Relaxed crystal structures

Ca6Sn2Ge (P-62m), relaxed in r2SCAN:
{"group": "P-62m", "cell": {"a": 8.243, "c": 4.708}, "sites": [["Ca", "3f", 0.2474, 0, 0], ["Ca", "3g", 0.5865, 0, 0.5], ["Ge", "1b", 0, 0, 0.5], ["Sn", "2c", "1/3", "2/3", 0]]}

Ca6Sn2As (P-62m), relaxed in r2SCAN:
{"group": "P-62m", "cell": {"a": 8.285, "c": 4.61}, "sites": [["Ca", "3f", 0.2518, 0, 0], ["Ca", "3g", 0.5881, 0, 0.5], ["As", "1b", 0, 0, 0.5], ["Sn", "2c", "1/3", "2/3", 0]]}

Sr6Sn2Ge (P-62m), relaxed in r2SCAN:
{"group": "P-62m", "cell": {"a": 8.744, "c": 5.017}, "sites": [["Sr", "3f", 0.249, 0, 0], ["Sr", "3g", 0.5862, 0, 0.5], ["Ge", "1b", 0, 0, 0.5], ["Sn", "2c", "1/3", "2/3", 0]]}

Zr6Sn2Si (P-62m), relaxed in r2SCAN:
{"group": "P-62m", "cell": {"a": 7.676, "c": 3.866}, "sites": [["Zr", "3f", 0.2441, 0, 0], ["Zr", "3g", 0.6079, 0, 0.5], ["Si", "1b", 0, 0, 0.5], ["Sn", "2c", "1/3", "2/3", 0]]}

Zr6Sn2Ge (P-62m), relaxed in r2SCAN:
{"group": "P-62m", "cell": {"a": 7.709, "c": 3.863}, "sites": [["Zr", "3f", 0.2479, 0, 0], ["Zr", "3g", 0.6044, 0, 0.5], ["Ge", "1b", 0, 0, 0.5], ["Sn", "2c", "1/3", "2/3", 0]]}

Sc6Sn2As (P-62m), relaxed in r2SCAN:
{"group": "P-62m", "cell": {"a": 7.707, "c": 3.916}, "sites": [["Sc", "3f", 0.2496, 0, 0], ["Sc", "3g", 0.601, 0, 0.5], ["As", "1b", 0, 0, 0.5], ["Sn", "2c", "1/3", "2/3", 0]]}
